Relaxed structures: P63mc PbI2(0001) [4H polytype] on Pm-3m CsCl(110)

5 cells of PbI2(0001) on 4 of CsCl(110), with [1-100] along [001]; the film is strained by +3.4% and +1.3% in the plane and −2.7% along its normal. The learned potential PET-MAD placed the film on the substrate, for up to three pairs of terminations. DFT then relaxed up to 6 Å on each side of the interface, with the rest of the substrate held and the rest of the film rigid, and the same atoms of each slab alone.

The interface (28 Cl, 28 Cs, 40 I and 20 Pb atoms), relaxed in r2SCAN+rVV10:
116
Lattice="-8.185 0 0 -4.0925 -11.5753 0 0 0 60.48" pbc="T T F"
Cs -8.181 -5.788 7.632
Cs -4.089 -5.788 7.632
Cs -8.181 0 7.632
Cs -4.089 0 7.632
Cl -10.231 -8.686 7.652
Cl -6.138 -8.686 7.652
Cl -6.138 -2.898 7.652
Cl -2.046 -2.898 7.652
Cs -8.177 -8.675 10.52
Cs -4.085 -8.675 10.52
Cl -6.141 -5.787 10.498
Cl -2.049 -5.787 10.498
Cs -8.177 -2.888 10.52
Cs -4.085 -2.888 10.52
Cl -6.141 0.001 10.498
Cl -2.049 0.001 10.498
Cl -10.231 -8.681 13.431
Cl -6.139 -8.681 13.431
Cs -8.185 -5.788 13.431
Cs -4.093 -5.788 13.431
Cl -6.139 -2.894 13.431
Cl -2.046 -2.894 13.431
Cs -4.092 0 13.431
Cs 0 0 13.431
Cs -8.185 -8.681 16.325
Cs -4.093 -8.681 16.325
Cl -6.139 -5.788 16.325
Cl -2.046 -5.788 16.325
Cs -8.185 -2.894 16.325
Cs -4.093 -2.894 16.325
Cl -6.139 0 16.325
Cl -2.046 0 16.325
Cl -10.231 -8.681 19.218
Cl -6.139 -8.681 19.218
Cs -8.185 -5.788 19.218
Cs -4.093 -5.788 19.218
Cl -6.139 -2.894 19.218
Cl -2.046 -2.894 19.218
Cs -4.092 0 19.218
Cs 0 0 19.218
Cl -10.233 -11.567 22.138
Cs -8.196 -8.679 22.12
Cs -4.082 -8.682 22.12
Cl -6.143 -5.786 22.134
Cl -2.047 -5.789 22.146
Cs -8.192 -2.896 22.121
Cs -4.086 -2.893 22.119
Cl -2.049 -0.007 22.136
Cl -6.139 -8.704 24.91
Cl -6.139 -2.857 24.928
Cs -8.189 -11.565 25
Cl -10.231 -8.657 25.028
Cs -8.177 -5.789 25.017
Cs -4.113 -5.785 24.992
Cl -2.046 -2.929 25.006
Cs -0.01 -0.008 24.995
I -10.315 -10.602 28.511
I -2.155 -5.942 28.535
I -6.191 -3.694 28.532
I -2.116 -1.257 28.505
I -6.192 -8.211 28.551
Pb -8.917 -8.265 30.319
Pb -8.918 -3.613 30.309
Pb -4.84 -1.33 30.337
Pb -4.848 -10.553 30.366
Pb -4.87 -5.944 30.426
I -7.539 -1.322 32.148
I -7.562 -10.576 32.153
I -3.409 -8.278 32.185
I -7.605 -5.934 32.165
I -3.411 -3.594 32.169
I -10.228 -10.57 35.425
I -6.135 -8.255 35.425
I -10.228 -5.94 35.425
I -6.135 -3.625 35.425
I -2.043 -1.31 35.425
Pb -7.519 -10.569 37.243
Pb -3.427 -8.255 37.243
Pb -7.519 -5.939 37.243
Pb -3.427 -3.624 37.243
Pb -7.519 -1.309 37.243
I -4.803 -10.57 39.061
I -8.896 -8.255 39.061
I -4.803 -5.94 39.061
I -8.896 -3.625 39.061
I -4.803 -1.31 39.061
I -10.269 -10.57 42.297
I -6.176 -8.255 42.297
I -10.269 -5.94 42.297
I -6.176 -3.625 42.297
I -2.084 -1.31 42.297
Pb -4.794 -10.569 44.115
Pb -8.887 -8.254 44.115
Pb -4.794 -5.939 44.115
Pb -8.887 -3.624 44.115
Pb -4.794 -1.309 44.115
I -7.508 -10.57 45.931
I -3.415 -8.255 45.931
I -7.508 -5.94 45.931
I -3.415 -3.625 45.931
I -7.508 -1.31 45.931
I -10.176 -10.569 49.187
I -6.084 -8.254 49.187
I -10.176 -5.939 49.187
I -6.084 -3.624 49.187
I -1.991 -1.309 49.187
Pb -7.467 -10.568 51.001
Pb -3.374 -8.253 51.001
Pb -7.467 -5.938 51.001
Pb -3.374 -3.623 51.001
Pb -7.467 -1.308 51.001
I -4.759 -10.568 52.825
I -8.851 -8.253 52.825
I -4.759 -5.938 52.825
I -8.851 -3.623 52.825
I -4.759 -1.308 52.825

The strained slab of P63mc PbI2(0001) [4H polytype] alone (40 I and 20 Pb atoms), relaxed in r2SCAN+rVV10:
60
Lattice="-8.185 0 0 -4.0925 -11.5753 0 0 0 38.4" pbc="T T F"
I -10.305 -10.574 7.039
I -6.212 -8.256 7.042
I -2.119 -5.942 7.038
I -6.21 -3.627 7.042
I -2.119 -1.313 7.039
Pb -4.828 -10.572 8.864
Pb -8.919 -8.256 8.864
Pb -4.823 -5.943 8.864
Pb -8.919 -3.627 8.864
Pb -4.824 -1.31 8.865
I -7.537 -10.57 10.682
I -3.443 -8.259 10.681
I -7.534 -5.942 10.678
I -3.444 -3.627 10.68
I -7.536 -1.311 10.681
I -10.222 -10.572 13.962
I -6.13 -8.257 13.962
I -10.222 -5.942 13.962
I -6.13 -3.627 13.962
I -2.037 -1.312 13.962
Pb -7.513 -10.571 15.78
Pb -3.421 -8.256 15.78
Pb -7.513 -5.941 15.78
Pb -3.421 -3.626 15.78
Pb -7.513 -1.311 15.78
I -4.798 -10.572 17.599
I -8.89 -8.257 17.599
I -4.798 -5.942 17.599
I -8.89 -3.627 17.599
I -4.798 -1.312 17.599
I -10.263 -10.572 20.835
I -6.17 -8.257 20.835
I -10.263 -5.942 20.835
I -6.17 -3.627 20.835
I -2.078 -1.312 20.835
Pb -4.789 -10.571 22.652
Pb -8.881 -8.256 22.652
Pb -4.789 -5.941 22.652
Pb -8.881 -3.626 22.652
Pb -4.789 -1.31 22.652
I -7.502 -10.572 24.469
I -3.41 -8.257 24.469
I -7.502 -5.942 24.469
I -3.41 -3.627 24.469
I -7.502 -1.312 24.469
I -10.171 -10.57 27.725
I -6.078 -8.255 27.725
I -10.171 -5.94 27.725
I -6.078 -3.625 27.725
I -1.986 -1.31 27.725
Pb -7.461 -10.57 29.538
Pb -3.369 -8.255 29.538
Pb -7.461 -5.94 29.538
Pb -3.369 -3.625 29.538
Pb -7.461 -1.31 29.538
I -4.753 -10.57 31.362
I -8.846 -8.255 31.362
I -4.753 -5.94 31.362
I -8.846 -3.625 31.362
I -4.753 -1.31 31.362
